Relaxed structures from a DFT study of the etch step (*O)3Si(OH) + H2O(g) → (*O)2Si(OH)2 + *OH (H2O breaking the Si-O back bond) on amorphous SiO2 with 2.1 OSiMe3 and 2.1 OH per nm²

They can include metastable forms, forms that only their symmetry keeps from distorting, and reference structures, such as a clean host or a free molecule. Many lattices were held, and may come from another functional. Learned potentials proposed many of the starting structures, and made any amorphous part.

A slab (9 C, 36 H, 60 O and 32 Si atoms), relaxed in r2SCAN+rVV10 with the first 34 atoms held:
137
Lattice="12.0481 0 0 -0.1842 12.0409 0 0 0 27.5" pbc="T T F"
H 6.495 8.504 6
H 1.397 2.37 6.221
H 5.891 4.253 6.189
H 11.44 11.547 6.235
O 0.269 11.591 6.618
O 0.771 2.226 6.933
O 8.161 3.645 7.092
H 10.633 4.226 7.212
Si 6.606 3.958 7.436
Si 6.571 8.685 7.449
Si 0.771 0.764 7.654
O 7.192 10.182 7.743
H 2.94 4.14 7.884
Si 9.444 3.98 8.027
O 5.941 2.668 8.148
O 7.549 7.546 8.092
O 5.076 8.57 8.086
O 2.237 0.405 8.21
O 6.488 5.182 8.481
O 9.145 0.083 8.704
O 11.695 0.874 8.784
O 9.067 5.368 8.81
O 3.884 10.753 8.875
O 9.703 2.679 8.951
Si 7.654 6.183 8.968
Si 7.948 10.878 9
Si 3.326 0.06 9.347
Si 10.2 1.178 9.301
Si 4.285 9.267 9.312
O 8.806 9.659 9.647
O 2.968 8.441 9.835
O 6.863 11.426 10.101
O 5.329 9.28 10.562
O 2.308 11.819 10.685
Si 3.016 4.295 9.331
O 3.024 5.892 9.45
O 4.474 1.161 9.661
Si 5.365 2.513 9.667
O 4.385 3.744 9.993
O 1.806 3.601 10.16
O 7.317 6.438 10.529
Si 2.858 7.016 10.568
O 6.538 2.612 10.799
O 10.337 1.092 10.907
Si 9.202 9.472 11.211
O 1.416 6.782 11.27
O 10.682 10.023 11.468
O 11.739 3.255 11.566
O 4.145 7.021 11.572
Si 1.307 3.317 11.68
O 9.013 7.963 11.721
Si 7.101 11.476 11.701
O 9.043 3.163 11.792
Si 10.458 2.349 11.938
Si 4.968 8.394 11.91
Si 7.606 2.429 12.007
Si 7.668 7.079 11.966
Si 2.012 0.294 12.139
O 7.937 0.848 12.082
O 8.176 10.351 12.105
O 1.983 1.928 12.224
O 0.319 11.837 12.366
O 6.413 7.987 12.506
O 1.698 4.581 12.652
Si 1.168 6.128 12.741
O 5.844 11.267 12.697
O 3.961 9.242 12.846
Si 11.409 10.619 12.783
O 7.967 6.004 13.119
O 11.699 6.169 13.313
O 0.244 9.377 13.32
O 2.76 11.621 13.265
O 10.722 1.825 13.436
O 7.094 2.775 13.508
O 1.945 7.194 13.71
O 10.307 11.245 13.823
Si 3.359 10.267 13.946
Si 1.143 8.484 14.337
H 7.963 10.255 14.328
Si 5.947 11.223 14.343
Si 10.284 0.697 14.502
Si 8.308 6.239 14.708
Si 7.332 1.846 14.838
H 4.272 3.378 14.771
O 9.717 7.054 14.796
O 7.141 10.239 14.837
O 6.208 0.693 14.878
O 8.744 1.049 14.89
H 5.238 4.855 14.914
Si 11.247 6.561 14.852
O 2.268 9.507 14.878
O 4.565 10.657 14.935
H 6.991 8.007 15.214
O 8.596 4.851 15.443
O 7.134 7.079 15.443
O 0.095 7.841 15.382
C 4.649 4.124 15.477
H 7.942 4.192 15.729
O 11.18 0.746 15.827
O 11.541 5.317 15.805
H 3.786 4.659 15.888
O 7.09 2.782 16.132
H 10.527 9.668 16.202
H 0.483 2.629 16.708
H 9.059 10.496 16.747
Si 5.66 3.358 16.838
H 1.886 3.694 16.817
H 1.259 10.935 16.771
H 4.478 1.185 16.9
C 10.109 10.3 16.99
Si 11.067 11.879 17.23
C 0.939 3.43 17.297
Si 11.859 4.905 17.378
H 1.569 0.432 17.632
C 4.786 1.93 17.639
H 6.67 5.484 17.595
C 0.813 11.543 17.563
H 9.724 3.704 17.71
H 1.591 6.603 17.716
H 10.12 9.714 17.916
C 6.205 4.621 18.081
H 3.887 2.281 18.156
C 10.246 4.52 18.216
H 9.586 5.392 18.192
C 0.657 6.336 18.22
H 0.023 7.228 18.227
H 9.441 1.106 18.334
H 1.167 3.038 18.293
H 5.422 1.432 18.377
H 0.942 11 18.505
C 10.471 0.835 18.591
H 5.346 4.987 18.652
H 11.02 1.76 18.781
H 6.924 4.197 18.789
H 10.396 4.237 19.263
H 0.895 6.086 19.259
H 10.442 0.262 19.523

A slab (9 C, 38 H, 61 O and 32 Si atoms), relaxed in r2SCAN+rVV10 with the first 34 atoms held:
140
Lattice="12.0481 0 0 -0.1842 12.0409 0 0 0 27.5" pbc="T T F"
H 6.495 8.504 6
H 1.397 2.37 6.221
H 5.891 4.253 6.189
H 11.44 11.547 6.235
O 0.269 11.591 6.618
O 0.771 2.226 6.933
O 8.161 3.645 7.092
H 10.633 4.226 7.212
Si 6.606 3.958 7.436
Si 6.571 8.685 7.449
Si 0.771 0.764 7.654
O 7.192 10.182 7.743
H 2.94 4.14 7.884
Si 9.444 3.98 8.027
O 5.941 2.668 8.148
O 7.549 7.546 8.092
O 5.076 8.57 8.086
O 2.237 0.405 8.21
O 6.488 5.182 8.481
O 9.145 0.083 8.704
O 11.695 0.874 8.784
O 9.067 5.368 8.81
O 3.884 10.753 8.875
O 9.703 2.679 8.951
Si 7.654 6.183 8.968
Si 7.948 10.878 9
Si 3.326 0.06 9.347
Si 10.2 1.178 9.301
Si 4.285 9.267 9.312
O 8.806 9.659 9.647
O 2.968 8.441 9.835
O 6.863 11.426 10.101
O 5.329 9.28 10.562
O 2.308 11.819 10.685
Si 3.004 4.299 9.329
O 3.019 5.896 9.447
O 4.473 1.164 9.664
Si 5.358 2.522 9.663
O 4.368 3.744 9.992
O 1.792 3.615 10.166
O 7.346 6.422 10.544
Si 2.867 7.017 10.569
O 6.539 2.67 10.775
O 10.351 1.081 10.907
Si 9.235 9.481 11.192
O 1.428 6.784 11.281
O 10.723 10.014 11.431
O 11.749 3.246 11.602
O 4.161 7.018 11.564
O 9.069 3.178 11.738
Si 1.316 3.317 11.69
O 9.018 7.982 11.744
Si 7.059 11.486 11.735
Si 10.46 2.338 11.936
Si 4.965 8.405 11.907
O 7.902 0.882 12.027
Si 7.62 2.466 11.963
Si 7.674 7.092 11.967
Si 2.041 0.299 12.146
O 8.213 10.379 12.07
O 2 1.933 12.226
O 0.355 11.824 12.388
O 6.418 7.998 12.491
O 1.71 4.578 12.666
Si 1.192 6.128 12.751
O 3.936 9.24 12.816
Si 11.438 10.599 12.763
O 5.957 11.184 12.855
O 7.95 6.063 13.184
O 11.721 6.171 13.331
O 0.24 9.332 13.297
O 2.813 11.654 13.259
O 10.674 1.808 13.442
O 7.167 2.88 13.468
H 7.657 9.831 13.504
O 1.974 7.184 13.725
O 10.323 11.209 13.786
Si 3.407 10.292 13.927
Si 1.176 8.493 14.326
O 7.331 9.947 14.43
Si 10.209 0.639 14.46
O 6.061 0.82 14.65
Si 7.283 1.841 14.734
Si 8.317 6.358 14.74
Si 6.06 11.208 14.68
O 8.643 0.945 14.761
O 9.759 7.084 14.821
O 2.275 9.543 14.84
Si 11.288 6.576 14.867
H 7.29 9.076 14.915
O 4.582 10.588 14.953
H 4.318 3.694 15.124
O 7.225 7.471 15.314
O 0.146 7.842 15.397
H 5.296 5.115 15.501
H 7.896 4.244 15.673
O 8.372 5.096 15.707
O 11.04 0.71 15.828
O 11.514 5.322 15.824
C 4.749 4.276 15.945
O 7.164 2.759 16.072
H 10.34 9.641 16.166
H 7.035 7.398 16.255
O 6.638 11.108 16.276
H 1.845 3.499 16.441
H 3.921 4.696 16.526
H 0.379 2.525 16.563
H 1.117 10.84 16.73
H 4.547 1.114 16.823
H 8.897 10.497 16.759
H 6.052 11.575 16.878
Si 5.848 3.223 17.014
C 9.946 10.264 16.974
C 0.971 3.293 17.068
Si 10.936 11.82 17.211
Si -0.028 4.836 17.323
H 1.878 6.414 17.435
C 0.684 11.456 17.524
H 1.451 0.339 17.582
C 4.942 1.724 17.64
H 9.839 3.813 17.858
H 9.975 9.667 17.894
H 1.328 2.882 18.018
H 7.153 5.033 18.084
C 1.022 6.179 18.075
H 0.457 7.105 18.214
H 5.588 1.104 18.272
H 9.371 1.104 18.33
H 4.095 2.038 18.259
C 10.496 4.538 18.346
C 6.561 4.184 18.435
H 9.93 5.467 18.462
H 0.814 10.916 18.468
C 10.39 0.795 18.588
H 10.976 1.697 18.779
H 7.218 3.556 19.045
H 5.763 4.562 19.082
H 1.408 5.868 19.051
H 10.739 4.165 19.346
H 10.341 0.22 19.518

A slab (9 C, 38 H, 61 O and 32 Si atoms), relaxed in r2SCAN+rVV10 with the first 34 atoms held:
140
Lattice="12.0481 0 0 -0.1842 12.0409 0 0 0 27.5" pbc="T T F"
H 6.495 8.504 6
H 1.397 2.37 6.221
H 5.891 4.253 6.189
H 11.44 11.547 6.235
O 0.269 11.591 6.618
O 0.771 2.226 6.933
O 8.161 3.645 7.092
H 10.633 4.226 7.212
Si 6.606 3.958 7.436
Si 6.571 8.685 7.449
Si 0.771 0.764 7.654
O 7.192 10.182 7.743
H 2.94 4.14 7.884
Si 9.444 3.98 8.027
O 5.941 2.668 8.148
O 7.549 7.546 8.092
O 5.076 8.57 8.086
O 2.237 0.405 8.21
O 6.488 5.182 8.481
O 9.145 0.083 8.704
O 11.695 0.874 8.784
O 9.067 5.368 8.81
O 3.884 10.753 8.875
O 9.703 2.679 8.951
Si 7.654 6.183 8.968
Si 7.948 10.878 9
Si 3.326 0.06 9.347
Si 10.2 1.178 9.301
Si 4.285 9.267 9.312
O 8.806 9.659 9.647
O 2.968 8.441 9.835
O 6.863 11.426 10.101
O 5.329 9.28 10.562
O 2.308 11.819 10.685
Si 3.02 4.293 9.343
O 3.078 5.887 9.507
O 4.479 1.152 9.655
Si 5.372 2.498 9.671
O 4.38 3.719 10.003
O 1.789 3.615 10.166
O 7.329 6.421 10.539
Si 2.866 7.032 10.596
O 6.531 2.585 10.823
O 10.348 1.11 10.908
Si 9.203 9.476 11.21
O 1.409 6.778 11.268
O 10.683 10.042 11.437
O 11.718 3.261 11.615
Si 1.291 3.314 11.684
O 4.109 7.105 11.65
O 9.043 7.951 11.706
Si 7.117 11.465 11.693
O 9.011 3.154 11.874
Si 10.437 2.34 11.969
Si 7.585 2.372 12.041
Si 7.683 7.099 11.956
Si 4.987 8.454 11.954
Si 2.033 0.29 12.148
O 7.995 0.818 12.066
O 8.162 10.32 12.104
O 1.969 1.925 12.221
O 0.356 11.797 12.397
O 6.441 8.01 12.491
O 5.766 11.286 12.544
O 1.696 4.575 12.659
Si 1.171 6.121 12.739
Si 11.416 10.588 12.768
O 4.124 9.3 13.035
O 7.95 6.055 13.163
O 11.704 6.159 13.327
O 0.201 9.3 13.281
H 6.047 10.762 13.323
O 2.808 11.655 13.274
O 10.696 1.79 13.463
O 7.01 2.627 13.548
O 1.956 7.183 13.706
O 10.332 11.201 13.821
Si 3.385 10.341 14.037
Si 1.141 8.475 14.31
Si 10.258 0.629 14.498
Si 8.309 6.366 14.716
O 9.748 7.099 14.817
O 2.217 9.535 14.84
O 6.89 10.246 14.84
O 8.716 0.961 14.899
Si 7.305 1.746 14.9
Si 11.266 6.564 14.862
H 6.978 9.28 14.954
H 4.369 3.762 15.081
O 6.176 0.632 15.161
H 5.391 5.176 15.344
O 7.181 7.427 15.296
O 4.321 10.772 15.268
O 0.134 7.819 15.397
H 7.926 4.245 15.642
O 8.44 5.072 15.642
Si 5.831 11.15 15.667
O 11.141 0.695 15.84
O 11.498 5.308 15.818
C 4.82 4.394 15.854
O 7.18 2.797 16.138
H 10.461 9.606 16.195
H 7.09 7.4 16.254
H 4.005 4.886 16.396
H 1.907 3.604 16.548
H 0.48 2.562 16.565
H 9.008 10.468 16.72
H 1.229 10.871 16.738
H 4.4 1.393 17.031
Si 5.877 3.4 17.016
C 10.049 10.245 16.981
C 1.005 3.348 17.115
Si 11.032 11.808 17.221
Si 11.97 4.841 17.332
O 6.077 10.936 17.257
H 1.745 6.511 17.53
C 0.779 11.45 17.549
H 1.531 0.339 17.653
C 4.902 2.01 17.782
H 9.815 3.724 17.785
H 5.373 11.222 17.846
H 10.038 9.665 17.911
H 7.226 5.249 17.961
H 1.32 2.937 18.08
C 0.877 6.228 18.133
C 10.429 4.467 18.303
H 0.261 7.125 18.252
H 9.448 1.06 18.367
H 5.554 1.379 18.394
H 4.131 2.427 18.438
C 6.604 4.448 18.367
H 9.823 5.372 18.411
H 0.899 10.876 18.474
C 10.475 0.766 18.607
H 11.048 1.677 18.795
H 7.237 3.851 19.032
H 5.808 4.894 18.971
H 1.236 5.93 19.124
H 10.655 4.09 19.305
H 10.448 0.186 19.535

A slab (9 C, 38 H, 61 O and 32 Si atoms), relaxed in r2SCAN+rVV10 with the first 34 atoms held:
140
Lattice="12.0481 0 0 -0.1842 12.0409 0 0 0 27.5" pbc="T T F"
H 6.495 8.504 6
H 1.397 2.37 6.221
H 5.891 4.253 6.189
H 11.44 11.547 6.235
O 0.269 11.591 6.618
O 0.771 2.226 6.933
O 8.161 3.645 7.092
H 10.633 4.226 7.212
Si 6.606 3.958 7.436
Si 6.571 8.685 7.449
Si 0.771 0.764 7.654
O 7.192 10.182 7.743
H 2.94 4.14 7.884
Si 9.444 3.98 8.027
O 5.941 2.668 8.148
O 7.549 7.546 8.092
O 5.076 8.57 8.086
O 2.237 0.405 8.21
O 6.488 5.182 8.481
O 9.145 0.083 8.704
O 11.695 0.874 8.784
O 9.067 5.368 8.81
O 3.884 10.753 8.875
O 9.703 2.679 8.951
Si 7.654 6.183 8.968
Si 7.948 10.878 9
Si 3.326 0.06 9.347
Si 10.2 1.178 9.301
Si 4.285 9.267 9.312
O 8.806 9.659 9.647
O 2.968 8.441 9.835
O 6.863 11.426 10.101
O 5.329 9.28 10.562
O 2.308 11.819 10.685
Si 3.018 4.296 9.33
O 3.036 5.893 9.454
O 4.474 1.159 9.659
Si 5.365 2.512 9.666
O 4.382 3.74 9.994
O 1.801 3.606 10.154
O 7.307 6.465 10.515
Si 2.867 7.018 10.568
O 6.539 2.611 10.79
O 10.342 1.097 10.906
Si 9.178 9.472 11.22
O 1.42 6.784 11.265
O 10.658 10.02 11.483
O 11.732 3.273 11.562
O 4.142 7.031 11.584
Si 1.3 3.318 11.672
O 9.006 7.964 11.746
Si 7.092 11.501 11.7
O 9.04 3.169 11.77
Si 10.452 2.361 11.932
Si 4.981 8.395 11.922
Si 7.601 2.444 12.006
Si 7.671 7.059 11.966
Si 1.991 0.294 12.129
O 7.948 0.863 12.076
O 8.141 10.348 12.112
O 1.968 1.927 12.216
O 0.297 11.84 12.341
O 6.42 7.961 12.521
O 1.705 4.578 12.646
Si 1.177 6.123 12.729
O 5.818 11.336 12.686
Si 11.392 10.63 12.785
O 3.989 9.26 12.864
O 7.984 5.901 13.022
O 11.701 6.151 13.294
O 0.236 9.395 13.334
O 2.718 11.607 13.261
O 10.739 1.831 13.426
O 7.064 2.812 13.488
O 1.929 7.193 13.714
O 10.301 11.257 13.832
Si 3.351 10.276 13.949
Si 1.13 8.485 14.335
H 7.865 10.251 14.276
Si 5.902 11.348 14.332
Si 10.264 0.716 14.491
Si 8.514 5.683 14.546
O 9.194 4.206 14.631
Si 11.27 6.511 14.84
O 7.084 10.342 14.841
O 6.191 0.802 14.873
O 8.727 1.071 14.854
Si 7.351 1.945 14.856
O 9.687 6.801 14.851
O 2.273 9.488 14.886
O 4.531 10.752 14.935
H 10.029 4.154 15.114
H 5.097 4.763 15.152
H 4.078 3.318 15.256
H 6.229 8.746 15.303
O 0.056 7.827 15.364
O 5.716 7.942 15.509
O 7.329 5.836 15.608
H 6.723 6.616 15.577
O 11.154 0.783 15.826
C 4.597 4.083 15.845
O 11.639 5.248 15.773
O 7.158 2.807 16.186
H 10.492 9.688 16.222
H 5.183 8.175 16.277
H 3.835 4.657 16.382
H 9.025 10.551 16.709
H 1.227 10.962 16.749
H 0.536 2.609 16.812
Si 5.806 3.304 17.031
H 1.915 3.69 17.016
C 10.063 10.341 16.987
H 4.658 1.098 17.067
Si 11.038 11.912 17.223
C 0.937 3.421 17.425
Si 11.839 4.879 17.391
H 9.664 3.666 17.51
H 1.548 0.436 17.647
C 0.783 11.555 17.555
C 5.014 1.808 17.819
H 1.493 6.621 17.839
H 9.483 5.368 17.926
H 10.04 9.775 17.925
C 10.139 4.498 18.041
H 6.851 5.347 17.953
H 11.922 7.223 18.205
H 9.42 1.134 18.349
C 0.525 6.346 18.269
H 4.155 2.112 18.427
H 1.091 3.042 18.44
C 6.377 4.457 18.372
H 5.713 1.281 18.478
H 0.903 10.99 18.485
C 10.455 0.87 18.592
H 11.001 1.797 18.777
H 7.103 3.958 19.022
H 5.532 4.766 18.996
H 10.158 4.24 19.105
H 0.681 6.118 19.328
H 10.444 0.296 19.525

A slab (9 C, 38 H, 61 O and 32 Si atoms), relaxed in r2SCAN+rVV10 with the first 34 atoms held:
140
Lattice="12.0481 0 0 -0.1842 12.0409 0 0 0 27.5" pbc="T T F"
H 6.495 8.504 6
H 1.397 2.37 6.221
H 5.891 4.253 6.189
H 11.44 11.547 6.235
O 0.269 11.591 6.618
O 0.771 2.226 6.933
O 8.161 3.645 7.092
H 10.633 4.226 7.212
Si 6.606 3.958 7.436
Si 6.571 8.685 7.449
Si 0.771 0.764 7.654
O 7.192 10.182 7.743
H 2.94 4.14 7.884
Si 9.444 3.98 8.027
O 5.941 2.668 8.148
O 7.549 7.546 8.092
O 5.076 8.57 8.086
O 2.237 0.405 8.21
O 6.488 5.182 8.481
O 9.145 0.083 8.704
O 11.695 0.874 8.784
O 9.067 5.368 8.81
O 3.884 10.753 8.875
O 9.703 2.679 8.951
Si 7.654 6.183 8.968
Si 7.948 10.878 9
Si 3.326 0.06 9.347
Si 10.2 1.178 9.301
Si 4.285 9.267 9.312
O 8.806 9.659 9.647
O 2.968 8.441 9.835
O 6.863 11.426 10.101
O 5.329 9.28 10.562
O 2.308 11.819 10.685
Si 3.018 4.299 9.33
O 3.032 5.896 9.443
O 4.474 1.16 9.66
Si 5.365 2.513 9.666
O 4.386 3.744 9.993
O 1.807 3.609 10.162
O 7.323 6.432 10.533
Si 2.856 7.015 10.565
O 6.541 2.611 10.793
O 10.339 1.092 10.908
Si 9.205 9.474 11.211
O 1.408 6.771 11.254
O 10.685 10.025 11.472
O 11.739 3.257 11.564
O 4.141 7.019 11.571
Si 1.308 3.324 11.682
O 9.011 7.965 11.721
Si 7.104 11.478 11.7
O 9.045 3.167 11.784
Si 10.459 2.352 11.935
Si 4.962 8.393 11.908
Si 7.61 2.431 12
Si 7.665 7.083 11.967
Si 2.016 0.299 12.14
O 7.94 0.85 12.081
O 8.178 10.353 12.104
O 1.985 1.933 12.22
O 0.325 11.838 12.378
O 6.409 7.992 12.499
O 1.692 4.587 12.655
Si 1.164 6.136 12.736
O 5.847 11.269 12.695
O 3.952 9.253 12.829
Si 11.406 10.624 12.79
O 7.958 6.024 13.142
O 11.696 6.177 13.314
O 0.232 9.384 13.341
O 2.777 11.635 13.265
O 10.717 1.835 13.438
O 7.097 2.783 13.499
O 1.942 7.214 13.685
O 10.294 11.258 13.818
Si 3.363 10.271 13.937
Si 1.152 8.488 14.341
Si 5.953 11.23 14.339
H 8.004 10.334 14.358
Si 10.277 0.708 14.504
H 4.217 3.388 14.691
H 5.284 4.795 14.719
Si 8.296 6.327 14.72
Si 7.324 1.861 14.836
O 9.726 7.097 14.791
O 7.163 10.256 14.831
O 6.206 0.699 14.874
O 8.738 1.067 14.895
Si 11.249 6.574 14.853
O 2.268 9.527 14.876
O 4.581 10.635 14.931
H 7.149 8.231 15.148
C 4.646 4.158 15.342
O 7.155 7.287 15.378
O 0.113 7.837 15.391
O 8.498 4.986 15.554
H 7.875 4.26 15.724
H 3.834 4.794 15.708
O 11.173 0.749 15.828
O 11.501 5.322 15.803
H 5.239 7.248 15.882
O 7.06 2.816 16.11
O 4.304 7.41 16.079
H 10.495 9.685 16.18
H 4.261 8.351 16.28
H 0.479 2.618 16.595
H 1.896 3.673 16.668
H 4.398 1.255 16.822
Si 5.604 3.419 16.755
H 9.039 10.512 16.762
H 1.246 10.939 16.753
C 10.092 10.308 16.983
C 0.967 3.402 17.18
Si 11.059 11.881 17.231
Si 11.918 4.891 17.351
H 6.622 5.545 17.526
H 1.562 0.421 17.641
C 4.701 2.007 17.555
H 1.716 6.529 17.599
C 0.804 11.534 17.557
H 9.772 3.738 17.766
H 10.116 9.707 17.899
C 6.11 4.7 17.995
H 3.798 2.374 18.053
H 1.234 2.985 18.157
C 0.803 6.289 18.154
H 0.2 7.2 18.208
H 9.45 1.132 18.34
H 5.322 1.515 18.31
C 10.343 4.524 18.267
H 9.707 5.415 18.301
H 5.224 5.097 18.501
H 0.932 10.973 18.489
C 10.473 0.839 18.596
H 11.04 1.751 18.799
H 6.778 4.278 18.752
H 1.093 6.018 19.174
H 10.537 4.208 19.296
H 10.431 0.256 19.522

A slab (9 C, 38 H, 61 O and 32 Si atoms), relaxed in r2SCAN+rVV10 with the first 34 atoms held:
140
Lattice="12.0481 0 0 -0.1842 12.0409 0 0 0 27.5" pbc="T T F"
H 6.495 8.504 6
H 1.397 2.37 6.221
H 5.891 4.253 6.189
H 11.44 11.547 6.235
O 0.269 11.591 6.618
O 0.771 2.226 6.933
O 8.161 3.645 7.092
H 10.633 4.226 7.212
Si 6.606 3.958 7.436
Si 6.571 8.685 7.449
Si 0.771 0.764 7.654
O 7.192 10.182 7.743
H 2.94 4.14 7.884
Si 9.444 3.98 8.027
O 5.941 2.668 8.148
O 7.549 7.546 8.092
O 5.076 8.57 8.086
O 2.237 0.405 8.21
O 6.488 5.182 8.481
O 9.145 0.083 8.704
O 11.695 0.874 8.784
O 9.067 5.368 8.81
O 3.884 10.753 8.875
O 9.703 2.679 8.951
Si 7.654 6.183 8.968
Si 7.948 10.878 9
Si 3.326 0.06 9.347
Si 10.2 1.178 9.301
Si 4.285 9.267 9.312
O 8.806 9.659 9.647
O 2.968 8.441 9.835
O 6.863 11.426 10.101
O 5.329 9.28 10.562
O 2.308 11.819 10.685
Si 3.013 4.298 9.33
O 3.018 5.895 9.447
O 4.475 1.162 9.662
Si 5.364 2.516 9.669
O 4.382 3.746 9.991
O 1.802 3.604 10.159
O 7.326 6.433 10.534
Si 2.852 7.016 10.568
O 6.53 2.619 10.811
O 10.33 1.088 10.908
Si 9.209 9.475 11.21
O 1.407 6.781 11.265
O 10.691 10.023 11.463
O 11.732 3.253 11.558
O 4.142 7.017 11.568
Si 1.3 3.321 11.678
O 9.011 7.968 11.725
Si 7.104 11.474 11.699
O 9.04 3.162 11.792
Si 10.454 2.347 11.935
Si 4.96 8.393 11.906
Si 7.601 2.434 12.017
Si 7.664 7.085 11.97
Si 2.02 0.299 12.141
O 7.92 0.851 12.09
O 8.191 10.362 12.103
O 1.978 1.932 12.22
O 0.333 11.828 12.38
O 6.408 7.997 12.496
O 1.682 4.585 12.65
Si 1.158 6.135 12.741
O 5.847 11.241 12.689
O 3.941 9.248 12.822
Si 11.419 10.608 12.783
O 7.952 6.03 13.149
O 11.688 6.178 13.316
O 0.241 9.358 13.316
O 2.788 11.642 13.263
O 10.721 1.823 13.433
O 7.114 2.781 13.531
O 1.942 7.197 13.703
O 10.318 11.237 13.826
Si 3.358 10.269 13.931
Si 1.151 8.481 14.342
Si 5.957 11.206 14.33
H 8.017 10.333 14.379
Si 10.297 0.691 14.5
Si 8.266 6.344 14.732
Si 7.342 1.828 14.846
O 9.716 7.075 14.815
O 7.165 10.233 14.829
O 6.22 0.673 14.858
O 8.752 1.021 14.883
Si 11.243 6.571 14.858
O 2.256 9.536 14.867
O 4.583 10.617 14.927
H 7.149 8.277 15.121
O 7.144 7.336 15.366
O 0.1 7.843 15.389
O 8.411 5.006 15.589
H 7.761 4.296 15.706
O 11.198 0.758 15.82
O 11.515 5.319 15.806
H 4.896 4.848 16.05
H 5.22 7.407 15.978
O 7.106 2.739 16.15
H 4.052 1.836 16.209
O 4.314 7.682 16.181
H 4.36 8.643 16.221
H 10.475 9.7 16.214
H 0.625 2.675 16.64
H 1.982 3.806 16.743
H 1.266 10.878 16.722
H 9.051 10.573 16.808
C 10.102 10.343 17.016
C 5.31 4.729 17.057
C 4.556 1.77 17.177
C 1.056 3.487 17.233
H 6.098 5.477 17.184
Si 11.112 11.895 17.224
H 4.896 0.739 17.305
Si 5.934 3.007 17.336
Si 11.926 4.92 17.364
H 1.635 0.402 17.523
C 0.859 11.523 17.507
H 9.826 3.676 17.7
H 1.621 6.662 17.654
H 4.511 4.982 17.76
H 10.124 9.754 17.939
H 3.809 1.977 17.952
H 1.322 3.09 18.218
C 10.344 4.478 18.234
C 0.711 6.367 18.186
H 0.054 7.241 18.228
H 9.672 5.341 18.253
H 9.576 1.207 18.383
H 1.008 11.01 18.463
C 10.595 0.878 18.609
H 11.198 1.769 18.794
C 6.803 2.84 18.967
H 7.67 3.505 19.022
H 7.152 1.817 19.133
H 0.992 6.111 19.213
H 10.514 4.154 19.265
H 10.56 0.296 19.536
H 6.13 3.098 19.791

A slab (9 C, 38 H, 61 O and 32 Si atoms), relaxed in r2SCAN+rVV10 with the first 34 atoms held:
140
Lattice="12.0481 0 0 -0.1842 12.0409 0 0 0 27.5" pbc="T T F"
H 6.495 8.504 6
H 1.397 2.37 6.221
H 5.891 4.253 6.189
H 11.44 11.547 6.235
O 0.269 11.591 6.618
O 0.771 2.226 6.933
O 8.161 3.645 7.092
H 10.633 4.226 7.212
Si 6.606 3.958 7.436
Si 6.571 8.685 7.449
Si 0.771 0.764 7.654
O 7.192 10.182 7.743
H 2.94 4.14 7.884
Si 9.444 3.98 8.027
O 5.941 2.668 8.148
O 7.549 7.546 8.092
O 5.076 8.57 8.086
O 2.237 0.405 8.21
O 6.488 5.182 8.481
O 9.145 0.083 8.704
O 11.695 0.874 8.784
O 9.067 5.368 8.81
O 3.884 10.753 8.875
O 9.703 2.679 8.951
Si 7.654 6.183 8.968
Si 7.948 10.878 9
Si 3.326 0.06 9.347
Si 10.2 1.178 9.301
Si 4.285 9.267 9.312
O 8.806 9.659 9.647
O 2.968 8.441 9.835
O 6.863 11.426 10.101
O 5.329 9.28 10.562
O 2.308 11.819 10.685
Si 3.014 4.297 9.331
O 3.019 5.894 9.451
O 4.474 1.161 9.661
Si 5.365 2.515 9.667
O 4.383 3.745 9.992
O 1.805 3.604 10.163
O 7.321 6.437 10.531
Si 2.856 7.017 10.57
O 6.537 2.617 10.799
O 10.336 1.089 10.908
Si 9.204 9.475 11.211
O 1.415 6.784 11.276
O 10.686 10.023 11.468
O 11.739 3.252 11.568
O 4.145 7.021 11.571
Si 1.307 3.319 11.683
O 9.012 7.967 11.723
Si 7.1 11.48 11.7
O 9.045 3.165 11.783
Si 10.456 2.348 11.937
Si 4.969 8.393 11.909
Si 7.606 2.437 12.006
Si 7.671 7.078 11.968
Si 2.014 0.297 12.139
O 7.928 0.853 12.084
O 8.179 10.357 12.104
O 1.986 1.93 12.224
O 0.322 11.838 12.369
O 6.414 7.988 12.506
O 1.694 4.582 12.656
Si 1.167 6.13 12.748
O 5.839 11.259 12.688
O 3.962 9.239 12.847
Si 11.411 10.619 12.783
O 7.968 6.011 13.13
O 11.699 6.173 13.324
O 0.249 9.379 13.32
O 2.766 11.623 13.263
O 10.715 1.826 13.437
O 7.108 2.794 13.509
O 1.946 7.197 13.715
O 10.308 11.244 13.821
Si 3.36 10.267 13.942
Si 1.144 8.487 14.341
H 7.956 10.252 14.282
Si 5.945 11.237 14.335
Si 10.277 0.695 14.502
Si 8.297 6.274 14.719
O 6.193 0.712 14.84
Si 7.33 1.851 14.834
O 9.717 7.07 14.802
O 7.145 10.242 14.81
O 8.734 1.039 14.88
H 4.32 3.681 14.908
Si 11.244 6.568 14.863
O 2.272 9.509 14.881
O 4.569 10.654 14.935
H 6.963 8.054 15.088
H 5.3 5.112 15.278
O 7.13 7.16 15.415
O 0.097 7.847 15.389
O 8.552 4.912 15.507
H 7.906 4.219 15.727
C 4.709 4.303 15.72
O 11.171 0.748 15.827
O 11.528 5.326 15.817
O 7.096 2.782 16.128
H 3.853 4.771 16.218
H 10.449 9.676 16.219
H 4.326 1.27 16.744
H 0.449 2.598 16.671
H 1.87 3.643 16.706
H 9.01 10.596 16.695
H 1.211 10.898 16.756
Si 5.706 3.312 16.94
C 10.035 10.338 16.984
H 6.73 10.19 17.12
C 0.945 3.392 17.234
Si 11.041 11.885 17.234
H 5.292 10.629 17.323
Si 11.896 4.886 17.373
H 1.556 0.383 17.636
C 4.765 1.842 17.566
H 1.667 6.547 17.646
O 6.193 10.831 17.6
C 0.781 11.506 17.558
H 9.744 3.732 17.753
H 6.893 5.243 17.915
H 9.973 9.768 17.917
H 5.412 1.167 18.134
H 3.951 2.172 18.221
H 1.219 2.998 18.219
C 0.759 6.286 18.199
H 9.451 1.152 18.341
C 6.35 4.38 18.312
C 10.303 4.524 18.258
H 9.664 5.412 18.273
H 0.143 7.187 18.262
H 0.9 10.95 18.494
C 10.473 0.855 18.598
H 11.046 1.762 18.802
H 5.527 4.756 18.927
H 7.029 3.823 18.963
H 1.054 6.008 19.216
H 10.477 4.216 19.294
H 10.424 0.271 19.523
